Relaxed crystal structures

In4Se3S (Cm), relaxed in r2SCAN+rVV10:
{"group": "Cm", "cell": {"a": 16.876, "b": 3.981, "c": 6.892, "beta": 97.77}, "sites": [["In", "2a", 0.9166, 0, 0.9722], ["In", "2a", 0.9172, 0.5, 0.4694], ["In", "2a", 0.0831, 0, 0.0302], ["In", "2a", 0.084, 0.5, 0.5224], ["Se", "2a", 0.8392, 0, 0.2796], ["Se", "2a", 0.8406, 0.5, 0.7778], ["Se", "2a", 0.1596, 0.5, 0.885], ["S", "2a", 0.151, 0, 0.3818]]}
